Relaxed point defects in CdGa4P4S (R3m)

Each is one defect in a periodic cell, named by the atoms that it adds and removes. Nearby atoms may have rearranged, and its site needn't be the most stable one. Unless it was free, the lattice is the bulk crystal's, which may come from another functional.

Hf in place of one Cd atom (Cd6Ga28HfP28S7, charge -1, atomic moments summing to 0.5 μB), relaxed in HSE06:
70
Lattice="-7.77 -6.729 0 1.9425 -10.0935 0 0 -2.243 16.1515" pbc="T T T"
Cd -4.103 -13.64 0.024
Cd -0.185 -6.455 0.031
Cd -1.411 -10.407 0.11
Cd -5.468 -10.084 0.053
Cd -1.982 -2.794 0.103
P -5.882 -16.846 2.358
P -3.938 -13.492 2.52
P -5.862 -10.12 2.523
P -3.936 -6.747 2.488
P -0.052 -6.748 2.507
P -2.014 -10.107 2.551
P -1.989 -3.423 2.554
Ga -5.874 -14.637 3.246
Ga -5.885 -7.86 3.243
Ga -0.047 -11.251 3.254
Ga -3.923 -11.242 3.296
Ga -1.991 -7.872 3.268
Ga -3.92 -4.523 3.282
Ga -0.037 -4.518 3.281
P -5.859 -14.598 5.637
P -0.004 -11.222 5.648
P -5.853 -7.861 5.638
P -3.906 -11.246 5.668
P -1.965 -7.849 5.65
P -3.914 -4.498 5.663
P -0.009 -4.493 5.662
Ga -3.906 -15.714 6.408
Ga -5.843 -12.363 6.419
Ga -1.939 -12.347 6.419
Ga -3.898 -8.99 6.387
Ga -0.018 -8.988 6.411
Ga -1.954 -5.611 6.42
Ga -0.008 -2.255 6.428
P -3.89 -15.691 8.776
P -5.85 -12.342 8.787
P -1.944 -12.329 8.801
P -3.885 -8.977 8.757
P -0.01 -8.976 8.784
P -1.958 -5.599 8.8
P -0.007 -2.248 8.809
Ga -5.816 -16.816 9.537
Ga -3.893 -13.447 9.548
Ga -5.807 -10.098 9.541
Ga -3.892 -6.747 9.536
Ga -1.942 -10.085 9.569
Ga -0.012 -6.74 9.556
Ga -1.946 -3.364 9.601
P -5.807 -16.799 11.898
P -3.892 -13.436 11.91
P -5.773 -10.099 11.907
P -1.935 -10.062 11.942
P -3.889 -6.755 11.898
P -0.004 -6.736 11.92
P -1.956 -3.37 11.986
Ga 0.028 -11.181 12.64
Ga -5.83 -7.864 12.647
Ga 0.054 -4.486 12.605
Ga -5.812 -14.565 12.693
Ga -1.996 -14.624 12.67
Ga -3.83 -11.222 12.745
Ga -1.943 -7.822 12.736
S -2.269 -14.748 14.887
S 0.119 -10.954 14.938
S 0.28 -4.638 14.897
S -5.895 -14.533 14.987
S -3.539 -11.243 15.019
S -6.032 -8.056 14.97
S -2.07 -7.54 15.008
Hf -0.306 -2.516 15.958
Cd -3.862 -8.971 16.117
